Relaxed structures: amorphous W52Ir27Pt21

A learned potential made each cell by melting and quenching, and DFT then relaxed it at 0 K.

A cell of the glass, with its volume free (Ir26Pt21W51), relaxed in r2SCAN:
98
Lattice="11.5726 0 0 0 11.5726 0 0 0 11.5726" pbc="T T T"
W 2.671 7.11 0.147
Ir 5.49 10.575 0.057
Ir 0.16 8.886 0.257
Ir 9.942 6.804 0.574
W 8.084 11.43 0.565
W 10.802 1.444 0.711
Pt 8.98 4.397 0.75
W 4.661 5.295 0.92
W 7.25 6.456 1.149
Ir 4.545 2.618 1.163
W 4.725 8.152 1.221
W 9.174 9.16 1.373
Pt 2.338 4.162 1.498
W 0.674 6.196 1.491
W 2.144 1.43 1.853
W 0.648 10.788 1.913
W 3.729 10.843 2.02
Pt 8.59 2.122 2.13
W 6.734 3.939 2.224
Ir 2.156 8.78 2.178
Pt 11.434 3.349 2.343
W 6.636 9.571 2.32
W 6.231 0.852 2.413
Ir 9.809 11.415 2.571
Pt 3.003 6.32 2.984
Pt 10.884 7.779 2.976
W 9.925 5.312 3.102
Pt 5.713 6.399 3.302
W 4.319 4.044 3.452
Pt 8.242 7.315 3.52
Ir 0.298 1.051 3.724
Ir 3.995 1.296 3.778
Pt 4.342 8.709 3.924
Pt 1.946 3.139 4.127
Ir 8.445 9.835 4.129
W 0.732 5.533 4.299
Pt 11.222 10.041 4.327
Ir 7.901 4.676 4.383
Pt 8.093 0.928 4.519
Ir 2.442 10.686 4.465
W 10.058 2.745 4.584
W 1.471 8.087 4.588
W 5.62 10.934 4.561
Ir 6.131 2.636 4.731
W 6.589 8.278 5.408
W 3.1 6.343 5.681
W 10.196 7.848 5.694
Pt 5.495 5.061 5.772
W 10.262 0.265 5.898
W 1.471 1.234 5.953
Pt 10.329 5.053 6.038
W 3.765 2.979 6.163
Ir 3.902 0.385 6.442
W 8.104 3.27 6.542
Ir 1.527 4.305 6.534
W 7.955 6.281 6.459
W 3.32 8.964 6.535
Ir 8.018 10.372 6.532
Ir 0.882 9.755 6.622
W 6.541 0.938 6.746
Ir 10.835 2.591 7.03
W 0.929 7.018 7.233
Pt 5.55 9.984 7.332
W 5.107 7.19 7.429
W 10.019 9.673 7.768
Ir 3.792 4.927 7.948
Ir 9.957 6.745 8.147
W 0.204 0.277 8.183
Pt 9.001 0.929 8.186
W 7.46 8.139 8.291
W 2.471 2.155 8.431
W 6.459 5.016 8.359
Ir 2.652 10.955 8.65
W 0.198 4.657 8.661
Pt 6.87 2.496 8.786
W 9.205 4.086 8.887
W 5.044 0.599 8.95
Ir 2.861 7.568 9.049
Pt 0.64 9.253 9.231
Pt 7.383 10.686 9.46
W 4.92 9.097 9.629
Ir 11.157 2.179 9.718
W 4.494 3.228 9.881
Ir 8.082 6.217 10.147
W 0.383 6.773 10.133
W 9.666 8.445 10.127
W 5.24 6.52 10.243
Pt 2.543 4.974 10.261
W 10.031 11.113 10.283
Ir 8.76 2.177 10.836
W 0.962 11.477 10.924
W 1.764 2.582 10.988
W 6.705 4.071 11.033
W 3.521 0.698 11.071
Ir 6.233 1.435 11.15
Ir 2.887 9.626 11.124
W 7.176 8.585 11.243
Pt 11.417 4.429 11.325

A cell of the glass, with its volume free (Ir28Pt21W53), relaxed in r2SCAN:
102
Lattice="11.7128 0 0 0 11.7128 0 0 0 11.7128" pbc="T T T"
W 2.081 0.208 0.178
Pt 6.15 10.168 0.269
W 1.458 7.596 0.526
W 7.377 4.223 0.616
W 2.308 4.76 0.602
Ir 9.353 1.946 0.943
W 3.253 9.499 1.187
W 8.563 7.596 1.302
Ir 0.536 10.043 1.334
W 6.978 0.992 1.389
Ir 2.396 2.215 1.562
W 5.071 2.757 1.567
Ir 0.019 3.416 1.636
W 9.438 10.352 1.656
Pt 9.743 5.261 1.824
W 5.375 5.365 1.88
W 5.945 8.062 1.987
Pt 4.484 -0.001 2.191
Pt 3.332 6.935 2.249
W 11 7.81 2.289
W 11.368 0.786 2.364
W 0.775 5.64 2.816
Ir 7.689 3.172 2.944
Pt 6.879 10.509 2.863
Pt 3.221 4.339 3.104
W 1.944 11.557 3.247
Pt 7.382 6.028 3.348
Ir 8.898 0.794 3.374
Pt 1.759 8.817 3.422
W 10.156 3.253 3.644
W 4.377 9.267 3.568
W 8.54 8.603 3.675
W 3.657 1.886 3.89
W 1.142 2.659 3.924
W 10.992 9.996 3.922
W 6.262 1.38 4.184
Ir 5.622 3.96 4.42
W 9.834 6.064 4.42
Ir 2.614 6.255 4.736
W 5.187 6.951 4.656
W 11.137 0.934 5.011
Pt 0.304 7.323 5.008
Ir 4.211 11.245 5.21
W 6.391 9.511 5.281
W 8.152 4.277 5.443
Ir 1.422 10.483 5.5
Pt 8.843 10.904 5.519
W 2.635 3.949 5.842
Ir 7.617 7.068 5.85
Ir 8.781 1.887 5.934
W 3.054 8.537 5.943
W 11.345 3.802 6.043
Ir 9.878 8.494 5.992
W 2.002 1.167 6.259
Ir 4.569 2.055 6.26
Ir 6.544 0.164 6.484
Pt 6.137 4.959 6.963
Ir 9.884 5.883 7.032
W 11.092 10.685 6.994
Ir 5.421 7.914 7.137
Ir 0.973 5.731 7.181
Ir 3.548 6.048 7.156
W 0.622 8.472 7.355
Ir 11.107 1.712 7.506
W 4.69 10.281 7.598
W 7.746 9.493 7.65
Ir 2.12 10.527 8.033
W 8.591 0.462 8.148
W 6.428 2.357 8.086
W 8.938 3.447 8.16
Pt 1.605 3.049 8.259
Ir 4.172 3.716 8.339
W 7.6 6.912 8.462
Pt 3.863 1.019 8.629
Pt 9.968 8.112 8.624
Ir 3.04 8.103 8.831
W 11.259 4.503 8.945
W 5.035 6.212 9.165
W 1.022 0.674 9.315
W 6.347 11.48 9.322
Pt 10.393 10.562 9.469
Pt 7.146 4.597 9.638
Pt 0.531 7.134 9.59
Ir 5.834 8.712 9.647
W 2.424 5.38 9.716
W 10.044 1.783 9.909
Pt 3.748 10.299 10.304
W 1.215 9.641 10.425
W 8.169 9.147 10.459
W 7.166 2.103 10.639
W 3.136 2.688 10.569
W 9.184 6.481 10.569
Ir 0.61 2.877 10.888
Ir 9.654 4.012 11.022
Ir 8.478 11.608 11.082
Pt 4.82 4.546 11.151
Pt 4.845 0.839 11.31
W 4.048 7.632 11.321
Pt 6.62 6.699 11.394
Ir 10.634 8.533 11.387
W 11.163 0.109 11.579
W 11.614 5.57 11.654

A cell of the glass, with its volume free (Ir26Pt21W51), relaxed in r2SCAN:
98
Lattice="11.5907 0 0 0 11.5907 0 0 0 11.5907" pbc="T T T"
Pt 9.194 3.041 0.095
W 1.365 0.538 0.598
W 7.041 6.123 0.551
W 4.335 6.962 0.659
W 5.544 9.281 0.671
Pt 0.123 3.955 0.849
W 2.57 4.993 0.842
Pt 5.609 0.334 0.949
W 8.235 0.584 0.971
Pt 1.047 9.478 1.115
W 6.703 3.237 1.286
Pt 10.043 10.112 1.445
W 10.684 1.388 1.539
W 4.15 2.525 1.63
Pt 0.262 6.605 1.769
W 8.968 7.429 1.894
W 9.687 4.902 2.2
Ir 5.081 5.052 2.191
W 3.302 8.885 2.212
Pt 7.524 9.821 2.421
Pt 3.127 0.156 2.479
W 1.434 2.439 2.483
Pt 5.887 7.62 2.778
Ir 8.564 2.703 2.866
Ir 2.878 6.389 3.154
W 9.203 0.19 3.434
Ir 6.617 0.749 3.394
W 0.529 11.263 3.38
W 7.501 5.417 3.578
W 5.128 10.242 3.601
Ir 3.251 3.746 3.693
W 1.01 8.304 3.681
W 6.026 3.137 4.031
Ir 10.43 6.703 4.018
W 10.07 9.314 3.967
W 0.754 4.725 4.166
Ir 11.248 2.02 4.32
Ir 8.052 7.893 4.409
Ir 2.675 10.339 4.637
W 3.972 1.264 4.673
W 5.014 5.755 4.776
Pt 9.713 4.219 4.885
W 7.589 10.475 5.277
Ir 5.636 8.311 5.356
W 8.512 1.949 5.452
W 2.933 7.965 5.468
W 10.262 11.414 5.72
W 1.83 2.868 5.762
Ir 1.247 0.461 6.049
Ir 2.693 5.429 5.979
W 0.319 6.862 6.035
Ir 4.471 3.461 6.136
Ir 0.351 9.42 6.058
Ir 6.141 1.338 6.221
Ir 7.11 4.264 6.195
W 4.997 10.61 6.331
W 7.207 6.736 6.581
Ir 9.571 5.99 6.911
W 9.608 8.713 6.925
Ir 10.623 2.156 7.052
Pt 0.322 4.545 7.229
W 2.554 9.963 7.387
Pt 3.692 1.046 7.508
W 8.339 11.512 7.583
W 4.482 7.81 7.683
Pt 6.963 9.147 7.804
Ir 8.056 2.496 8.097
W 1.912 6.903 8.109
W 11.137 11.416 8.177
W 3.078 4.109 8.293
Pt 1.401 2.172 8.436
W 5.534 2.82 8.435
W 5.834 5.447 8.44
W 10.922 6.722 8.946
Ir 0.51 9.073 8.927
W 4.796 10.422 9.01
W 9.942 3.921 9.061
W 8.146 6.864 9.226
W 9.288 9.47 9.346
W 2.012 11.492 9.458
Pt 3.713 6.086 9.816
W 9.263 0.823 9.948
Ir 1.031 4.688 9.885
W 3.117 8.729 9.963
Ir 7.499 4.526 10.098
Ir 5.742 7.84 10.073
W 4.276 1.222 10.317
Pt 7.116 10.78 10.262
W 11.474 2.141 10.475
Pt 6.825 1.894 10.568
Ir 11.231 10.901 10.745
Pt 4.848 3.924 10.947
Pt 1.419 7.076 11.027
Ir 2.397 2.667 11.174
Pt 9.74 5.68 11.195
W 10.703 8.255 11.278
Ir 7.949 8.527 11.425
Pt 3.411 10.646 11.586

A cell of the glass, with its volume free (Ir28Pt21W53), relaxed in r2SCAN:
102
Lattice="11.7007 0 0 0 11.7007 0 0 0 11.7007" pbc="T T T"
W 0.554 4.333 0.088
Ir 10.082 5.904 0.133
Pt 9.17 10.527 0.363
W 3.231 5.047 0.468
Pt 1.455 9.518 0.458
Ir 11.568 0.142 0.807
Ir 5.604 3.213 0.784
W 3.455 7.941 0.871
W 7.583 1.299 0.961
Ir 10.312 2.414 0.954
Pt 6.535 10.157 1.042
W 8.171 3.946 1.222
Pt 7.818 6.943 1.229
W 4.594 0.803 1.481
Pt 2.285 2.356 1.581
W 0.699 6.941 1.568
W 5.728 5.487 1.953
W 10.928 9.386 2.001
Pt 1.959 11.541 2.417
W 10.612 4.623 2.524
Pt 1.486 4.586 2.725
W 4.157 10.05 2.664
Pt 9.602 0.174 2.799
Ir 3.37 6.51 2.838
Ir 9.851 6.987 2.782
Ir 8.377 9.413 2.844
Pt 5.891 8.055 2.88
W 4.096 3.721 2.986
W 0.098 1.763 3.116
W 6.891 11.668 3.055
W 1.564 8.873 3.196
Ir 6.532 2.693 3.389
W 9.203 2.746 3.444
Ir 7.806 5.193 3.591
Ir 4.666 0.809 4.116
W 0.508 6.533 4.255
Ir 2.482 2.161 4.381
W 0.002 11.061 4.428
Ir 10.486 8.762 4.508
W 5.325 5.821 4.614
W 7.956 7.778 4.785
W 3.602 8.207 4.768
W 5.562 10.108 4.901
Ir 2.628 10.884 4.935
Pt 0.13 3.625 5.063
Ir 9.884 5.448 5.113
W 8.571 10.68 5.148
Pt 2.766 5.334 5.215
W 5.038 3.264 5.63
Ir 7.919 3.357 5.609
W 6.825 1.017 5.656
W 9.889 1.29 5.675
Ir 1.077 8.688 5.895
W 0.883 1.181 6.093
W 7.372 5.831 6.356
Ir 5.603 7.803 6.487
W 3.903 0.866 6.634
W 2.311 3.401 6.822
W 10.233 7.391 6.778
Ir 10.607 10.028 6.821
Ir 0.636 5.853 6.948
Ir 3.692 9.701 7.003
W 2.788 7.229 7.313
W 6.106 10.496 7.344
W 4.619 5.333 7.358
W 8.008 8.717 7.399
W 1.351 10.69 7.554
Pt 9.422 4.949 7.824
W 8.557 11.495 7.77
W 11.556 3.287 7.875
Ir 8.881 2.315 8.01
W 6.73 3.879 7.993
Ir 11.033 0.65 8.237
Ir 6.278 1.192 8.228
Ir 4.225 2.83 8.508
W 0.279 8.263 8.594
Ir 1.945 1.397 8.657
Pt 6.604 6.626 8.811
W 4.003 11.487 9.07
W 2.168 4.692 9.25
Ir 9.283 7.267 9.287
Pt 5.552 9.036 9.373
Pt 2.699 9.138 9.445
W 11.444 5.663 9.481
Ir 3.897 6.64 9.536
W 9.732 9.931 9.451
Pt 0.499 10.76 10.018
W 7.171 11.182 10.183
Pt 9.938 3.656 10.251
W 5.227 4.537 10.268
W 9.478 0.901 10.443
Pt 7.43 2.711 10.365
W 0.339 1.931 10.598
W 7.814 5.347 10.673
Ir 5.246 1.19 10.761
W 2.985 2.789 10.791
Pt 1.596 6.979 10.799
W 7.711 8.57 10.803
W 10.9 8.294 11.271
W 2.479 0.291 11.481
Pt 5.585 7.048 11.518
Pt 4.313 10.175 11.495

A cell of the glass, with its volume free (Ir26Pt21W51), relaxed in r2SCAN:
98
Lattice="11.5941 0 0 0 11.5941 0 0 0 11.5941" pbc="T T T"
Ir 1.784 3.788 0.236
W 6.595 5.794 0.194
Ir 9.192 0.413 0.29
W 2.405 6.398 0.26
W 5.694 9.125 0.304
Pt 0.428 8.491 0.403
Pt 9.629 4.835 0.501
W 6.568 1.023 0.572
W 11.504 1.8 0.633
W 3.087 9.246 0.8
W 3.86 2.222 0.915
Pt 9.414 7.456 0.961
Pt 2.076 0.395 1.225
W 8.445 2.752 1.498
W 4.706 7.054 1.586
Ir 5.879 3.581 1.782
Ir 10.198 10.019 1.84
Pt 7.483 10.481 1.889
Pt 0.421 5.344 1.958
Pt 4.864 11.173 2.102
W 3.312 4.884 2.354
Pt 7.262 6.321 2.478
W 1.762 2.874 2.675
Pt 1.222 9.876 2.7
Ir 2.195 7.293 2.807
W 9.276 0.693 2.954
Ir 10.597 3.159 2.965
W 11.268 7.771 3.046
W 0.228 0.659 3.147
W 9.65 5.656 3.249
W 6.102 8.711 3.209
W 8.73 8.434 3.322
Ir 6.817 1.616 3.414
Ir 4.234 2.365 3.662
Ir 3.652 9.274 3.773
W 2.874 0.165 3.885
W 7.795 3.982 4.037
Pt 5.381 5.19 3.957
W 0.974 5.396 4.531
Pt 7.722 10.76 4.473
W 10.574 9.961 4.697
W 5.261 0.058 5
Ir 0.837 2.748 5.037
Ir 3.339 6.702 5.101
Ir 7.569 6.818 5.1
W 3.227 4.144 5.279
W 1.402 8.587 5.254
Pt 10.364 1.181 5.37
Ir 10.236 4.137 5.395
W 10.362 6.862 5.481
Ir 1.063 11.28 5.582
W 5.778 3.117 5.792
Pt 5.532 8.735 5.776
W 7.918 1.657 6.016
Ir 3.187 1.621 6.109
W 8.655 8.943 6.108
Ir 5.526 5.968 6.503
Ir 3.321 10.071 6.501
W 8.112 4.636 6.662
Ir 1.296 6.64 6.954
Pt 7.113 10.89 7.049
W 10.123 11.155 7.345
W 1.507 3.95 7.364
W 5.295 1.028 7.478
W 0.774 1.433 7.5
W 3.642 7.541 7.547
W 10.915 8.351 7.638
W 9.889 2.634 7.743
Ir 8.354 6.919 7.775
Pt 10.699 5.333 7.877
Ir 4.346 3.735 7.991
W 1.075 10.18 8.011
Ir 7.106 2.858 8.283
W 6.084 8.409 8.272
Pt 3.048 0.38 8.565
Ir 8.508 9.506 8.759
W 6.061 5.451 8.882
W 8.484 0.614 9.118
Pt 2.582 5.506 9.192
W 3.705 9.522 9.194
W 8.652 4.962 9.544
W 0.217 3.46 9.62
W 1.56 7.963 9.601
Ir 11.206 0.792 9.689
W 2.652 2.601 9.726
Pt 6.26 10.815 9.661
W 10.052 7.418 9.938
W 5.228 1.971 9.953
Ir 7.481 7.422 10.208
W 10.72 9.942 10.176
Pt 4.544 7.195 10.366
Pt 9.491 2.625 10.512
Ir 1.652 10.561 10.591
Pt 0.165 5.755 10.672
Ir 7.002 3.468 10.954
W 4.352 4.482 11.04
W 4.127 11.477 11.093
W 8.404 9.631 11.281

A cell of the glass, with its volume free (Ir28Pt21W53), relaxed in r2SCAN:
102
Lattice="11.723 0 0 0 11.723 0 0 0 11.723" pbc="T T T"
W 5.817 2.706 0.169
Ir 4.609 5.179 0.214
Ir 9.542 3.956 0.306
W 8.906 6.738 0.301
W 1.638 7.743 0.288
W 9.081 10.438 0.47
W 6.657 9.099 0.624
Pt 2.73 10.439 0.631
W 4.189 8.018 0.694
Pt 10.345 1.339 0.822
W 2.334 4.525 1.207
Pt 2.546 1.785 1.298
Ir 6.557 6.578 1.427
W 0.299 10.796 1.398
W 7.774 1.432 1.686
W 7.385 4.139 1.808
W 11.639 3.745 2.008
W 5.026 0.934 2.128
Ir 10.02 5.897 2.445
Pt 8.625 8.506 2.43
W 11.229 8.548 2.409
W 4.527 3.534 2.524
Ir 0.924 6.261 2.491
Pt 3.676 6.328 2.54
Pt 4.609 10.031 2.454
Ir 7.178 10.827 2.453
W 2.253 8.809 2.777
Ir 0.268 1.24 2.951
W 9.872 11.212 3.03
W 9.509 2.704 3.149
Ir 2.523 11.523 3.313
Ir 5.953 8.069 3.471
Pt 2.073 3.159 3.574
Ir 5.949 5.443 3.838
Ir 6.508 2.571 3.856
W 8.444 5.179 4.265
W 0.288 10.397 4.37
W 5.686 11.442 4.507
Pt 11.172 4.126 4.734
Pt 0.721 7.709 4.723
W 8.233 0.575 4.803
W 2.043 5.408 4.802
W 9.731 7.62 4.819
W 7.784 9.584 4.777
W 3.912 1.682 4.883
W 4.017 7.144 4.955
W 2.893 9.724 5.239
W 10.802 1.193 5.255
W 4.295 4.22 5.502
Pt 8.721 3.052 5.704
W 7.023 7.148 5.744
Pt 1.749 0.43 5.987
Ir 5.336 9.206 5.96
Ir 9.995 10.436 5.971
Ir 1.701 3.103 6.17
W 6.292 1.947 6.391
Ir 6.706 4.638 6.478
W 9.427 5.599 6.697
Ir 4.481 11.693 6.76
W 0.353 5.522 6.88
Pt 2.246 7.371 7.007
Ir 11.092 7.854 6.979
Pt 0.978 9.922 7.15
Ir 7.101 11.038 7.058
W 10.915 3.035 7.231
Ir 4.843 6.614 7.32
W 8.537 8.562 7.357
Pt 11.289 0.341 7.818
Ir 3.986 2.505 7.772
W 8.655 1.473 7.917
W 2.656 4.838 7.872
Pt 3.539 9.515 7.974
W 6.153 8.72 8.433
W 7.301 6.162 8.505
Ir 1.367 2.361 8.698
W 2.965 0.194 8.814
Ir 6.544 3.064 8.817
W 10.541 9.564 8.792
W 5.767 0.667 9.077
Pt 9.078 4.115 9.091
W 9.953 6.673 9.247
W 0.03 4.655 9.256
W 0.774 7.337 9.333
W 8.368 11.121 9.335
W 4.823 4.858 9.364
W 3.499 7.504 9.636
W 10.556 1.896 9.847
Pt 1.577 9.822 9.965
Pt 8.284 8.553 10.139
W 3.317 2.945 10.379
Ir 2.255 5.452 10.527
Pt 4.864 9.865 10.468
Ir 5.944 7.216 10.592
Ir 11.008 11.192 10.644
W 8.117 2.067 10.72
W 1.487 0.706 10.871
W 7.232 4.912 10.958
Ir 4.191 0.662 11.201
Pt 0.677 3.143 11.304
Pt 10.892 8.534 11.299
Ir 6.77 11.64 11.444
Ir 11.436 5.934 11.598
